Relaxed structures from a DFT study of an adlayer of CH on Al/Ir-terminated IrAl(110)

They can include metastable forms and reference structures, such as a clean host or a free molecule. Learned potentials proposed many of the starting structures, and made any amorphous part.

A slab (Al32CHIr32), relaxed in rev-vdW-DF2 with the first 32 atoms held:
66
Lattice="10.4141 0 0 -3.4714 9.8185 0 0 0 22.5" pbc="T T F"
Ir 0.868 1.227 6
Al 3.471 1.227 6
Ir 6.075 1.227 6
Al 8.678 1.227 6
Al 0 3.682 6
Ir 2.603 3.682 6
Al 5.207 3.682 6
Ir 7.81 3.682 6
Ir -0.868 6.136 6
Al 1.736 6.136 6
Ir 4.339 6.136 6
Al 6.943 6.136 6
Al -1.736 8.591 6
Ir 0.868 8.591 6
Al 3.471 8.591 6
Ir 6.075 8.591 6
Al 0 0 8.126
Ir 2.603 0 8.126
Al 5.207 0 8.126
Ir 7.81 0 8.126
Ir -0.868 2.455 8.126
Al 1.736 2.455 8.126
Ir 4.339 2.455 8.126
Al 6.943 2.455 8.126
Al -1.736 4.909 8.126
Ir 0.868 4.909 8.126
Al 3.471 4.909 8.126
Ir 6.075 4.909 8.126
Ir -2.603 7.364 8.126
Al 0 7.364 8.126
Ir 2.603 7.364 8.126
Al 5.207 7.364 8.126
Ir 0.89 1.202 10.221
Ir 6.053 1.252 10.221
Ir 2.635 3.67 10.221
Ir 7.807 3.686 10.202
Ir -0.872 6.138 10.202
Ir 4.344 6.134 10.202
Ir 0.837 8.603 10.221
Ir 6.078 8.587 10.202
Al 3.471 1.227 10.284
Al 8.679 1.227 10.259
Al -0.001 3.683 10.276
Al 5.221 3.701 10.252
Al 1.736 6.136 10.259
Al 6.943 6.136 10.28
Al -1.749 8.572 10.252
Al 3.473 8.59 10.276
Ir 7.838 0.014 12.273
Ir 9.52 2.441 12.273
Ir 0.872 4.938 12.273
Ir 6.055 4.881 12.283
Ir 2.6 7.333 12.273
Ir -2.583 7.392 12.283
Ir 2.652 0.069 12.422
Ir 4.291 2.385 12.422
Al 0.012 0.012 12.546
Al 6.932 2.443 12.545
Al 1.628 2.531 12.479
Al -1.73 4.905 12.501
Al 3.464 4.894 12.546
Al 0.008 7.378 12.546
Al 5.202 7.367 12.501
Al 1.845 9.741 12.479
C 3.483 1.219 13.781
H 3.488 1.215 14.88

A slab (Al32CHIr32), relaxed in rev-vdW-DF2 with the first 32 atoms held:
66
Lattice="10.4141 0 0 -3.4714 9.8185 0 0 0 22.5" pbc="T T F"
Ir 0.868 1.227 6
Al 3.471 1.227 6
Ir 6.075 1.227 6
Al 8.678 1.227 6
Al 0 3.682 6
Ir 2.603 3.682 6
Al 5.207 3.682 6
Ir 7.81 3.682 6
Ir -0.868 6.136 6
Al 1.736 6.136 6
Ir 4.339 6.136 6
Al 6.943 6.136 6
Al -1.736 8.591 6
Ir 0.868 8.591 6
Al 3.471 8.591 6
Ir 6.075 8.591 6
Al 0 0 8.126
Ir 2.603 0 8.126
Al 5.207 0 8.126
Ir 7.81 0 8.126
Ir -0.868 2.455 8.126
Al 1.736 2.455 8.126
Ir 4.339 2.455 8.126
Al 6.943 2.455 8.126
Al -1.736 4.909 8.126
Ir 0.868 4.909 8.126
Al 3.471 4.909 8.126
Ir 6.075 4.909 8.126
Ir -2.603 7.364 8.126
Al 0 7.364 8.126
Ir 2.603 7.364 8.126
Al 5.207 7.364 8.126
Ir 0.868 1.227 10.164
Ir 6.075 1.227 10.202
Ir 2.609 3.689 10.203
Ir 7.849 3.655 10.227
Ir -0.868 6.137 10.202
Ir 4.339 6.137 10.207
Ir 0.83 8.618 10.227
Ir 6.07 8.584 10.203
Al 3.464 1.242 10.292
Al 8.685 1.213 10.293
Al 0.016 3.681 10.293
Al 5.225 3.691 10.254
Al 6.941 6.117 10.255
Al 1.737 6.157 10.255
Al -1.751 8.593 10.292
Al 3.454 8.583 10.256
Ir 2.496 0.077 12.302
Ir -0.76 2.378 12.302
Ir 4.401 2.497 12.268
Ir 6.106 4.886 12.275
Ir 0.888 4.982 12.268
Ir 7.791 7.292 12.268
Ir 2.571 7.387 12.275
Ir 4.277 9.775 12.269
Al 5.139 0.011 12.502
Al 7.009 2.443 12.502
Al -1.703 4.849 12.501
Al 3.513 4.969 12.542
Al 5.164 7.303 12.542
Al -0.033 7.425 12.502
Al 1.91 2.704 12.576
Al 6.766 9.569 12.578
C 0.868 1.226 13.382
H 0.869 1.228 14.484

A slab (Al32C4H4Ir32), relaxed in rev-vdW-DF2 with the first 32 atoms held:
72
Lattice="10.4141 0 0 -3.4714 9.8185 0 0 0 22.5" pbc="T T F"
Ir 0.868 1.227 6
Al 3.471 1.227 6
Ir 6.075 1.227 6
Al 8.678 1.227 6
Al 0 3.682 6
Ir 2.603 3.682 6
Al 5.207 3.682 6
Ir 7.81 3.682 6
Ir -0.868 6.136 6
Al 1.736 6.136 6
Ir 4.339 6.136 6
Al 6.943 6.136 6
Al -1.736 8.591 6
Ir 0.868 8.591 6
Al 3.471 8.591 6
Ir 6.075 8.591 6
Al 0 0 8.126
Ir 2.603 0 8.126
Al 5.207 0 8.126
Ir 7.81 0 8.126
Ir -0.868 2.455 8.126
Al 1.736 2.455 8.126
Ir 4.339 2.455 8.126
Al 6.943 2.455 8.126
Al -1.736 4.909 8.126
Ir 0.868 4.909 8.126
Al 3.471 4.909 8.126
Ir 6.075 4.909 8.126
Ir -2.603 7.364 8.126
Al 0 7.364 8.126
Ir 2.603 7.364 8.126
Al 5.207 7.364 8.126
Ir 0.868 1.227 10.219
Al 3.468 1.233 10.248
Al 8.682 1.22 10.249
Al -0.026 3.683 10.235
Ir 2.574 3.705 10.232
Ir -0.867 6.136 10.164
Ir 4.339 6.136 10.152
Al -1.709 8.59 10.234
Ir 6.105 8.568 10.232
Ir 6.075 1.227 10.29
Al 5.171 3.684 10.254
Ir 7.766 3.68 10.258
Al 1.737 6.136 10.299
Al 6.942 6.136 10.298
Ir 0.914 8.592 10.258
Al 3.509 8.589 10.254
Ir 7.998 0.018 12.349
Ir 2.619 0.083 12.324
Ir 4.153 2.435 12.348
Ir 9.533 2.37 12.325
Ir 0.684 4.918 12.281
Ir 5.896 4.958 12.288
Ir 2.783 7.314 12.289
Ir -2.419 7.354 12.28
Al 1.589 2.483 12.524
Al 6.677 2.573 12.526
Al 8.442 4.722 12.524
Al 0.238 7.551 12.524
Al 2.003 9.7 12.527
Al -3.323 9.789 12.524
Al 3.184 4.7 12.598
Al 5.496 7.573 12.6
C 4.34 6.137 13.342
C -0.867 6.136 13.376
C 4.108 0.778 13.606
C 8.042 1.676 13.606
H 4.339 6.133 14.444
H -0.867 6.136 14.475
H 3.934 0.881 14.683
H 8.216 1.573 14.683

A slab (Al32C4H4Ir32), relaxed in rev-vdW-DF2 with the first 32 atoms held:
72
Lattice="10.4141 0 0 -3.4714 9.8185 0 0 0 22.5" pbc="T T F"
Ir 0.868 1.227 6
Al 3.471 1.227 6
Ir 6.075 1.227 6
Al 8.678 1.227 6
Al 0 3.682 6
Ir 2.603 3.682 6
Al 5.207 3.682 6
Ir 7.81 3.682 6
Ir -0.868 6.136 6
Al 1.736 6.136 6
Ir 4.339 6.136 6
Al 6.943 6.136 6
Al -1.736 8.591 6
Ir 0.868 8.591 6
Al 3.471 8.591 6
Ir 6.075 8.591 6
Al 0 0 8.126
Ir 2.603 0 8.126
Al 5.207 0 8.126
Ir 7.81 0 8.126
Ir -0.868 2.455 8.126
Al 1.736 2.455 8.126
Ir 4.339 2.455 8.126
Al 6.943 2.455 8.126
Al -1.736 4.909 8.126
Ir 0.868 4.909 8.126
Al 3.471 4.909 8.126
Ir 6.075 4.909 8.126
Ir -2.603 7.364 8.126
Al 0 7.364 8.126
Ir 2.603 7.364 8.126
Al 5.207 7.364 8.126
Ir 0.868 1.227 10.244
Ir 6.075 1.227 10.245
Al -0.006 3.704 10.234
Al 5.201 3.704 10.234
Ir -0.868 6.136 10.171
Ir 4.339 6.136 10.171
Al -1.73 8.569 10.234
Al 3.477 8.569 10.234
Al 3.471 1.227 10.256
Al 8.678 1.227 10.256
Ir 2.604 3.686 10.253
Ir 7.811 3.685 10.253
Al 1.736 6.136 10.3
Al 6.943 6.136 10.3
Ir 0.868 8.588 10.252
Ir 6.075 8.588 10.252
Ir 0.717 4.92 12.293
Ir 5.924 4.92 12.293
Ir -2.453 7.353 12.293
Ir 2.754 7.352 12.293
Ir 2.681 0.09 12.404
Ir 7.888 0.09 12.404
Ir 4.261 2.365 12.405
Ir 9.468 2.365 12.404
Al 1.584 2.515 12.454
Al 6.791 2.516 12.454
Al -3.319 9.757 12.454
Al 1.888 9.756 12.454
Al 3.234 4.716 12.568
Al 8.441 4.717 12.566
Al 0.236 7.555 12.564
Al 5.444 7.556 12.566
C -0.868 6.136 13.38
C 4.339 6.136 13.38
C 3.483 1.218 13.791
C 8.68 1.225 13.791
H -0.867 6.137 14.481
H 4.34 6.137 14.48
H 3.49 1.214 14.89
H 8.683 1.224 14.89

A slab (Al32C4H4Ir32), relaxed in rev-vdW-DF2 with the first 32 atoms held:
72
Lattice="10.4141 0 0 -3.4714 9.8185 0 0 0 22.5" pbc="T T F"
Ir 0.868 1.227 6
Al 3.471 1.227 6
Ir 6.075 1.227 6
Al 8.678 1.227 6
Al 0 3.682 6
Ir 2.603 3.682 6
Al 5.207 3.682 6
Ir 7.81 3.682 6
Ir -0.868 6.136 6
Al 1.736 6.136 6
Ir 4.339 6.136 6
Al 6.943 6.136 6
Al -1.736 8.591 6
Ir 0.868 8.591 6
Al 3.471 8.591 6
Ir 6.075 8.591 6
Al 0 0 8.126
Ir 2.603 0 8.126
Al 5.207 0 8.126
Ir 7.81 0 8.126
Ir -0.868 2.455 8.126
Al 1.736 2.455 8.126
Ir 4.339 2.455 8.126
Al 6.943 2.455 8.126
Al -1.736 4.909 8.126
Ir 0.868 4.909 8.126
Al 3.471 4.909 8.126
Ir 6.075 4.909 8.126
Ir -2.603 7.364 8.126
Al 0 7.364 8.126
Ir 2.603 7.364 8.126
Al 5.207 7.364 8.126
Ir 0.868 1.227 10.245
Al 3.494 1.229 10.234
Ir 6.075 1.227 10.171
Al 8.655 1.226 10.234
Ir -0.868 6.137 10.244
Al 1.758 6.138 10.234
Ir 4.339 6.136 10.171
Al 6.92 6.135 10.234
Al 0 3.682 10.256
Ir 2.607 3.683 10.252
Al 5.207 3.682 10.3
Ir 7.807 3.68 10.253
Al -1.736 8.591 10.256
Ir 0.871 8.593 10.253
Al 3.471 8.591 10.3
Ir 6.072 8.59 10.252
Ir 7.75 0.138 12.293
Ir 4.4 2.317 12.293
Ir 6.014 5.048 12.293
Ir 2.664 7.226 12.293
Ir -0.809 2.558 12.404
Ir 0.809 4.806 12.404
Ir -2.545 7.467 12.404
Ir -0.927 9.715 12.404
Al 10.305 0.123 12.454
Al 1.845 2.332 12.454
Al 8.57 5.032 12.455
Al 0.108 7.241 12.455
Al 7.045 2.743 12.567
Al 3.37 4.622 12.565
Al 5.309 7.651 12.565
Al 1.633 9.531 12.566
C 6.075 1.227 13.379
C 4.339 6.137 13.38
C 0.006 3.678 13.791
C -1.74 8.594 13.791
H 6.075 1.227 14.48
H 4.339 6.137 14.481
H 0.009 3.676 14.89
H -1.742 8.595 14.89

A slab (Al32C4H4Ir32), relaxed in rev-vdW-DF2 with the first 32 atoms held:
72
Lattice="10.4141 0 0 -3.4714 9.8185 0 0 0 22.5" pbc="T T F"
Ir 0.868 1.227 6
Al 3.471 1.227 6
Ir 6.075 1.227 6
Al 8.678 1.227 6
Al 0 3.682 6
Ir 2.603 3.682 6
Al 5.207 3.682 6
Ir 7.81 3.682 6
Ir -0.868 6.136 6
Al 1.736 6.136 6
Ir 4.339 6.136 6
Al 6.943 6.136 6
Al -1.736 8.591 6
Ir 0.868 8.591 6
Al 3.471 8.591 6
Ir 6.075 8.591 6
Al 0 0 8.126
Ir 2.603 0 8.126
Al 5.207 0 8.126
Ir 7.81 0 8.126
Ir -0.868 2.455 8.126
Al 1.736 2.455 8.126
Ir 4.339 2.455 8.126
Al 6.943 2.455 8.126
Al -1.736 4.909 8.126
Ir 0.868 4.909 8.126
Al 3.471 4.909 8.126
Ir 6.075 4.909 8.126
Ir -2.603 7.364 8.126
Al 0 7.364 8.126
Ir 2.603 7.364 8.126
Al 5.207 7.364 8.126
Ir 0.854 1.217 10.233
Al 3.471 1.214 10.245
Al 8.678 1.239 10.233
Al 0.002 3.673 10.247
Ir 2.617 3.7 10.212
Ir -0.857 6.107 10.233
Al 1.741 6.122 10.248
Ir 4.342 6.139 10.155
Al -1.716 8.587 10.195
Ir 6.057 8.594 10.199
Ir 6.083 1.217 10.277
Al 5.201 3.687 10.253
Ir 7.803 3.689 10.304
Al 6.936 6.158 10.277
Ir 0.904 8.575 10.273
Al 3.49 8.568 10.283
Ir -2.506 7.496 12.234
Ir 2.638 0.021 12.343
Ir 7.995 0.097 12.325
Ir 4.218 2.377 12.321
Ir 0.82 4.764 12.346
Ir 5.9 5.007 12.291
Ir 2.686 7.193 12.288
Ir -0.771 2.388 12.415
Al 1.712 2.374 12.518
Al 6.725 2.634 12.515
Al 0.065 7.299 12.48
Al 1.998 9.608 12.526
Al 0.145 0.025 12.627
Al 8.422 5.082 12.555
Al 5.408 7.617 12.566
Al 3.264 4.616 12.677
C 4.321 6.155 13.363
C 4.126 0.747 13.597
C 8.058 1.697 13.614
C -0.654 4.102 13.618
H 4.331 6.164 14.465
H 3.965 0.847 14.676
H 8.137 1.651 14.707
H -0.559 4.035 14.708

A slab (Al32C6H6Ir32), relaxed in rev-vdW-DF2 with the first 32 atoms held:
76
Lattice="10.4141 0 0 -3.4714 9.8185 0 0 0 22.5" pbc="T T F"
Ir 0.868 1.227 6
Al 3.471 1.227 6
Ir 6.075 1.227 6
Al 8.678 1.227 6
Al 0 3.682 6
Ir 2.603 3.682 6
Al 5.207 3.682 6
Ir 7.81 3.682 6
Ir -0.868 6.136 6
Al 1.736 6.136 6
Ir 4.339 6.136 6
Al 6.943 6.136 6
Al -1.736 8.591 6
Ir 0.868 8.591 6
Al 3.471 8.591 6
Ir 6.075 8.591 6
Al 0 0 8.126
Ir 2.603 0 8.126
Al 5.207 0 8.126
Ir 7.81 0 8.126
Ir -0.868 2.455 8.126
Al 1.736 2.455 8.126
Ir 4.339 2.455 8.126
Al 6.943 2.455 8.126
Al -1.736 4.909 8.126
Ir 0.868 4.909 8.126
Al 3.471 4.909 8.126
Ir 6.075 4.909 8.126
Ir -2.603 7.364 8.126
Al 0 7.364 8.126
Ir 2.603 7.364 8.126
Al 5.207 7.364 8.126
Al 3.478 1.247 10.244
Ir 6.067 1.241 10.228
Al 8.672 1.232 10.247
Al -0.04 3.642 10.231
Al 5.179 3.702 10.231
Ir 7.795 3.685 10.228
Ir -0.884 6.115 10.23
Al 6.926 6.124 10.244
Al -1.705 8.569 10.221
Ir 0.883 8.613 10.231
Al 3.496 8.643 10.231
Ir 0.877 1.215 10.266
Ir 2.55 3.712 10.292
Al 1.698 6.163 10.254
Ir 4.293 6.178 10.293
Ir 6.09 8.586 10.265
Ir 4.402 2.536 12.33
Ir 6.019 4.824 12.331
Ir 7.71 0.17 12.417
Ir 9.352 2.494 12.416
Ir 0.557 4.738 12.396
Al 3.233 5.077 12.418
Al 0.135 7.269 12.438
Ir -2.449 7.39 12.352
Ir 2.663 7.714 12.396
Ir -0.842 9.664 12.353
Al -3.445 9.799 12.39
Al 1.89 2.302 12.516
Al 5.402 7.27 12.516
Al 5.133 0.17 12.58
Al 6.887 2.494 12.591
Al 8.494 4.922 12.579
C 1.725 6.144 13.397
C 4.494 4.188 13.617
C 9.229 0.839 13.657
C 0.517 3.143 13.656
C 4.15 8.285 13.657
C -2.061 8.82 13.713
H 1.795 6.095 14.493
H 0.416 3.146 14.749
H 4.63 4.086 14.698
H 4.115 8.38 14.75
H 9.19 0.868 14.75
H -2.129 8.868 14.806

A slab (Al32C6H6Ir32), relaxed in rev-vdW-DF2 with the first 32 atoms held:
76
Lattice="10.4141 0 0 -3.4714 9.8185 0 0 0 22.5" pbc="T T F"
Ir 0.868 1.227 6
Al 3.471 1.227 6
Ir 6.075 1.227 6
Al 8.678 1.227 6
Al 0 3.682 6
Ir 2.603 3.682 6
Al 5.207 3.682 6
Ir 7.81 3.682 6
Ir -0.868 6.136 6
Al 1.736 6.136 6
Ir 4.339 6.136 6
Al 6.943 6.136 6
Al -1.736 8.591 6
Ir 0.868 8.591 6
Al 3.471 8.591 6
Ir 6.075 8.591 6
Al 0 0 8.126
Ir 2.603 0 8.126
Al 5.207 0 8.126
Ir 7.81 0 8.126
Ir -0.868 2.455 8.126
Al 1.736 2.455 8.126
Ir 4.339 2.455 8.126
Al 6.943 2.455 8.126
Al -1.736 4.909 8.126
Ir 0.868 4.909 8.126
Al 3.471 4.909 8.126
Ir 6.075 4.909 8.126
Ir -2.603 7.364 8.126
Al 0 7.364 8.126
Ir 2.603 7.364 8.126
Al 5.207 7.364 8.126
Al 3.451 1.234 10.245
Ir 6.084 1.21 10.243
Al 8.67 1.215 10.221
Al -0.003 3.711 10.238
Al 5.194 3.667 10.219
Ir 7.832 3.684 10.211
Ir -0.879 6.13 10.164
Al -1.703 8.596 10.234
Ir 0.862 8.592 10.238
Al 3.493 8.583 10.212
Ir 0.862 1.242 10.268
Ir 2.59 3.694 10.303
Ir 4.352 6.131 10.272
Al 6.956 6.103 10.263
Al 1.724 6.154 10.268
Ir 6.107 8.568 10.305
Ir 9.416 2.371 12.327
Ir 6.024 4.671 12.311
Ir 0.717 5.006 12.299
Ir -2.331 7.311 12.3
Ir 2.714 7.55 12.313
Ir 7.798 0.043 12.448
Ir 4.41 2.336 12.388
Al -3.43 9.783 12.39
Ir -0.708 9.765 12.434
Al 1.531 2.645 12.513
Al 3.227 5.096 12.535
Al 5.553 7.137 12.542
Al 5.282 0.042 12.592
Al 6.903 2.368 12.569
Al 8.486 4.684 12.588
Al 0.333 7.573 12.749
C -0.829 6.121 13.415
C 2.837 1.67 13.598
C 4.501 4.08 13.595
C 4.239 8.061 13.617
C -2.213 8.926 13.647
C 9.114 0.964 13.709
H -0.866 6.094 14.517
H 2.936 1.624 14.689
H 4.594 3.981 14.682
H 4.1 8.139 14.701
H -2.098 8.831 14.732
H 9.237 0.868 14.793

A slab (Al32C6H6Ir32), relaxed in rev-vdW-DF2 with the first 32 atoms held:
76
Lattice="10.4141 0 0 -3.4714 9.8185 0 0 0 22.5" pbc="T T F"
Ir 0.868 1.227 6
Al 3.471 1.227 6
Ir 6.075 1.227 6
Al 8.678 1.227 6
Al 0 3.682 6
Ir 2.603 3.682 6
Al 5.207 3.682 6
Ir 7.81 3.682 6
Ir -0.868 6.136 6
Al 1.736 6.136 6
Ir 4.339 6.136 6
Al 6.943 6.136 6
Al -1.736 8.591 6
Ir 0.868 8.591 6
Al 3.471 8.591 6
Ir 6.075 8.591 6
Al 0 0 8.126
Ir 2.603 0 8.126
Al 5.207 0 8.126
Ir 7.81 0 8.126
Ir -0.868 2.455 8.126
Al 1.736 2.455 8.126
Ir 4.339 2.455 8.126
Al 6.943 2.455 8.126
Al -1.736 4.909 8.126
Ir 0.868 4.909 8.126
Al 3.471 4.909 8.126
Ir 6.075 4.909 8.126
Ir -2.603 7.364 8.126
Al 0 7.364 8.126
Ir 2.603 7.364 8.126
Al 5.207 7.364 8.126
Al 3.455 1.215 10.245
Ir 6.059 1.205 10.231
Al 0.025 3.733 10.231
Al 5.238 3.66 10.222
Ir 7.826 3.704 10.231
Ir -0.875 6.149 10.228
Al 1.729 6.141 10.247
Al 6.949 6.156 10.244
Al -1.764 8.611 10.231
Ir 0.853 8.594 10.227
Al 3.431 8.551 10.231
Ir 0.822 1.269 10.293
Al 8.641 1.254 10.253
Ir 2.618 3.677 10.265
Ir 4.349 6.124 10.265
Ir 6.021 8.62 10.293
Ir -2.54 7.444 12.331
Ir -0.922 9.731 12.331
Al 10.175 0.169 12.418
Al 7.077 2.36 12.437
Ir 4.494 2.481 12.353
Ir -0.809 2.804 12.396
Ir 6.102 4.754 12.353
Al 3.498 4.89 12.388
Ir 0.768 5.079 12.417
Ir 2.41 7.402 12.416
Ir 4.029 9.646 12.396
Al 1.932 2.358 12.519
Al 5.364 7.211 12.519
Al 5.023 0.013 12.579
Al 8.605 5.079 12.579
Al -0.055 7.402 12.59
C 8.667 1.235 13.395
C -2.451 9.098 13.616
C 0.681 3.374 13.657
C 4.877 3.916 13.712
C 2.286 5.748 13.658
C 3.989 8.051 13.657
H 8.736 1.186 14.492
H 0.644 3.469 14.749
H 3.886 8.054 14.749
H -2.312 8.999 14.697
H 4.806 3.967 14.806
H 2.25 5.774 14.751

A slab (Al32C6H6Ir32), relaxed in rev-vdW-DF2 with the first 32 atoms held:
76
Lattice="10.4141 0 0 -3.4714 9.8185 0 0 0 22.5" pbc="T T F"
Ir 0.868 1.227 6
Al 3.471 1.227 6
Ir 6.075 1.227 6
Al 8.678 1.227 6
Al 0 3.682 6
Ir 2.603 3.682 6
Al 5.207 3.682 6
Ir 7.81 3.682 6
Ir -0.868 6.136 6
Al 1.736 6.136 6
Ir 4.339 6.136 6
Al 6.943 6.136 6
Al -1.736 8.591 6
Ir 0.868 8.591 6
Al 3.471 8.591 6
Ir 6.075 8.591 6
Al 0 0 8.126
Ir 2.603 0 8.126
Al 5.207 0 8.126
Ir 7.81 0 8.126
Ir -0.868 2.455 8.126
Al 1.736 2.455 8.126
Ir 4.339 2.455 8.126
Al 6.943 2.455 8.126
Al -1.736 4.909 8.126
Ir 0.868 4.909 8.126
Al 3.471 4.909 8.126
Ir 6.075 4.909 8.126
Ir -2.603 7.364 8.126
Al 0 7.364 8.126
Ir 2.603 7.364 8.126
Al 5.207 7.364 8.126
Al 3.442 1.219 10.235
Ir 6.038 1.213 10.232
Al 0.027 3.738 10.243
Al 5.242 3.655 10.228
Ir 7.855 3.667 10.25
Ir -0.855 6.143 10.231
Al 6.961 6.142 10.245
Al 1.756 6.176 10.236
Al 3.436 8.544 10.236
Al -1.766 8.614 10.233
Ir 0.843 8.604 10.226
Al 8.617 1.21 10.257
Ir 0.786 1.262 10.279
Ir 2.615 3.705 10.257
Ir 4.37 6.115 10.276
Ir 6.028 8.597 10.295
Ir -2.513 7.439 12.327
Ir -0.949 9.759 12.341
Al 10.145 0.154 12.443
Al 1.884 2.404 12.393
Al 7.101 2.352 12.431
Ir 4.445 2.487 12.374
Ir 6.131 4.711 12.362
Al 3.541 4.894 12.415
Ir 2.415 7.417 12.419
Ir 3.99 9.668 12.377
Ir -0.652 2.794 12.48
Al -1.785 5.068 12.495
Ir 0.828 5.096 12.466
Al 5.398 7.188 12.53
Al 4.998 0.015 12.59
Al -0.043 7.43 12.584
C 8.653 1.242 13.393
C 4.04 8.043 13.632
C -2.469 9.073 13.624
C 4.956 3.863 13.739
C 2.381 5.773 13.685
C 0.309 3.742 13.834
H 8.671 1.187 14.491
H 3.912 8.071 14.721
H -2.335 8.977 14.706
H 4.873 3.921 14.832
H 2.306 5.856 14.773
H 0.509 3.674 14.914

A slab (Al32C8H8Ir32), relaxed in rev-vdW-DF2 with the first 32 atoms held:
80
Lattice="10.4141 0 0 -3.4714 9.8185 0 0 0 22.5" pbc="T T F"
Ir 0.868 1.227 6
Al 3.471 1.227 6
Ir 6.075 1.227 6
Al 8.678 1.227 6
Al 0 3.682 6
Ir 2.603 3.682 6
Al 5.207 3.682 6
Ir 7.81 3.682 6
Ir -0.868 6.136 6
Al 1.736 6.136 6
Ir 4.339 6.136 6
Al 6.943 6.136 6
Al -1.736 8.591 6
Ir 0.868 8.591 6
Al 3.471 8.591 6
Ir 6.075 8.591 6
Al 0 0 8.126
Ir 2.603 0 8.126
Al 5.207 0 8.126
Ir 7.81 0 8.126
Ir -0.868 2.455 8.126
Al 1.736 2.455 8.126
Ir 4.339 2.455 8.126
Al 6.943 2.455 8.126
Al -1.736 4.909 8.126
Ir 0.868 4.909 8.126
Al 3.471 4.909 8.126
Ir 6.075 4.909 8.126
Ir -2.603 7.364 8.126
Al 0 7.364 8.126
Ir 2.603 7.364 8.126
Al 5.207 7.364 8.126
Ir 0.877 1.241 10.174
Al 3.444 1.247 10.238
Al 8.684 1.183 10.234
Al 0.028 3.662 10.238
Ir 2.594 3.669 10.174
Al 5.202 3.726 10.234
Al 1.779 6.146 10.233
Al 6.982 6.108 10.232
Ir 4.349 6.15 10.244
Al -1.778 8.582 10.233
Al 3.432 8.62 10.231
Ir 6.065 8.578 10.244
Ir 6.036 1.257 10.305
Ir 7.849 3.652 10.305
Ir -0.827 6.11 10.305
Ir 0.827 8.617 10.305
Ir 9.627 2.206 12.314
Ir 4.258 2.703 12.314
Ir 1.13 4.916 12.313
Ir -1.129 9.812 12.313
Al 1.735 2.455 12.36
Al 6.943 2.455 12.377
Ir 6.036 5.005 12.426
Al 0 7.364 12.378
Ir 2.704 7.358 12.425
Al 5.207 7.364 12.414
Ir 7.709 7.369 12.425
Ir 4.378 9.724 12.427
Al 4.854 0.251 12.534
Al -1.382 4.659 12.533
Al 3.778 5.341 13.237
Al 6.637 9.386 13.237
C 0.781 1.104 13.516
C 2.69 3.805 13.516
C 7.692 5.608 13.576
C 2.722 9.12 13.577
C 8.191 1.57 13.652
C 5.697 3.338 13.651
C 1.251 6.482 13.652
C -1.248 8.244 13.651
H 1.01 1.429 14.544
H 2.462 3.48 14.544
H 8.236 1.547 14.747
H 5.648 3.362 14.746
H 7.554 5.706 14.659
H 1.29 6.447 14.746
H -1.289 8.283 14.745
H 2.859 9.022 14.661

A slab (Al32C8H8Ir32), relaxed in rev-vdW-DF2 with the first 32 atoms held:
80
Lattice="10.4141 0 0 -3.4714 9.8185 0 0 0 22.5" pbc="T T F"
Ir 0.868 1.227 6
Al 3.471 1.227 6
Ir 6.075 1.227 6
Al 8.678 1.227 6
Al 0 3.682 6
Ir 2.603 3.682 6
Al 5.207 3.682 6
Ir 7.81 3.682 6
Ir -0.868 6.136 6
Al 1.736 6.136 6
Ir 4.339 6.136 6
Al 6.943 6.136 6
Al -1.736 8.591 6
Ir 0.868 8.591 6
Al 3.471 8.591 6
Ir 6.075 8.591 6
Al 0 0 8.126
Ir 2.603 0 8.126
Al 5.207 0 8.126
Ir 7.81 0 8.126
Ir -0.868 2.455 8.126
Al 1.736 2.455 8.126
Ir 4.339 2.455 8.126
Al 6.943 2.455 8.126
Al -1.736 4.909 8.126
Ir 0.868 4.909 8.126
Al 3.471 4.909 8.126
Ir 6.075 4.909 8.126
Ir -2.603 7.364 8.126
Al 0 7.364 8.126
Ir 2.603 7.364 8.126
Al 5.207 7.364 8.126
Ir 6.075 1.227 10.221
Al 8.683 1.2 10.228
Al 3.467 1.254 10.228
Al 5.138 3.648 10.224
Al -0.07 3.664 10.243
Ir 7.776 3.672 10.238
Al 6.953 6.104 10.245
Al 1.726 6.169 10.245
Al -1.665 8.608 10.243
Ir 0.903 8.6 10.238
Al 3.541 8.624 10.224
Ir 0.868 1.227 10.275
Ir 2.522 3.733 10.303
Ir -0.868 6.136 10.253
Ir 4.339 6.136 10.306
Ir 6.157 8.54 10.303
Ir 7.815 0.137 12.406
Ir 4.336 2.317 12.406
Al 1.568 2.503 12.395
Ir 5.867 4.614 12.394
Al 8.387 4.918 12.444
Al 0.292 7.355 12.444
Ir 2.813 7.658 12.394
Al -3.303 9.77 12.395
Ir 9.317 2.497 12.475
Ir 0.469 4.758 12.483
Al 3.184 5.048 12.456
Al 5.495 7.224 12.456
Ir -2.204 7.514 12.484
Ir -0.637 9.775 12.474
Al 5.318 0.068 12.555
Al 6.833 2.385 12.555
C 6.959 6.093 13.422
C 1.72 6.18 13.422
C 4.362 4.034 13.646
C 4.318 8.239 13.646
C 9.388 0.774 13.651
C 2.763 1.68 13.651
C -0.076 3.519 13.847
C -1.661 8.755 13.846
H 1.816 6.137 14.517
H 6.863 6.135 14.517
H 9.26 0.815 14.737
H 2.89 1.638 14.737
H 4.396 3.922 14.736
H 4.285 8.35 14.736
H 0.063 3.357 14.926
H -1.801 8.919 14.925
